Relaxed surfaces of MgTiHf2N4 (P4/mmm)

Miller indices refer to the conventional cell with roughly a = 4.4 Å, c = 4.4 Å. A slab's termination, or an adsorbate's site, needn't be the most stable one. Unless it was free, the lattice is the bulk crystal's, which may come from another functional.

A (100) slab (6 Hf, 3 Mg, 12 N and 3 Ti atoms), relaxed in r2SCAN with the first 8 atoms held:
24
Lattice="4.4018 0 0 0 4.4245 0 0 0 26.0613" pbc="T T F"
Mg 0 0 11.925
N 2.201 0 11.925
N 0 2.212 11.925
Hf 2.201 2.212 11.925
N 0 0 14.137
Hf 2.201 0 14.137
Ti 0 2.212 14.137
N 2.201 2.212 14.137
Mg 0 0 7.499
N 2.201 0 7.492
N 0 2.212 7.528
Hf 2.201 2.212 7.566
N 0 0 9.74
Hf 2.201 0 9.701
Ti 0 2.212 9.707
N 2.201 2.212 9.669
Mg 0 0 16.32
N 0 2.212 16.334
Hf 2.201 2.212 16.347
N 2.201 0 16.382
Ti 0 2.212 18.364
Hf 2.201 0 18.495
N 0 0 18.555
N 2.201 2.212 18.621

A (001) slab (6 Hf, 3 Mg, 12 N and 3 Ti atoms), relaxed in r2SCAN with the first 8 atoms held:
24
Lattice="4.4245 0 0 0 4.4245 0 0 0 26.0044" pbc="T T F"
Mg 0 0 11.902
N 2.212 0 11.902
N 0 2.212 11.902
Ti 2.212 2.212 11.902
N 0 0 14.103
Hf 2.212 0 14.103
Hf 0 2.212 14.103
N 2.212 2.212 14.103
Mg 0 0 7.404
N 2.212 0 7.515
N 0 2.212 7.515
Ti 2.212 2.212 7.632
N 0 0 9.738
Hf 2.212 0 9.679
Hf 0 2.212 9.679
N 2.212 2.212 9.682
Mg 0 0 16.282
N 2.212 0 16.329
N 0 2.212 16.329
Ti 2.212 2.212 16.326
Hf 2.212 0 18.395
Hf 0 2.212 18.395
N 0 0 18.546
N 2.212 2.212 18.608
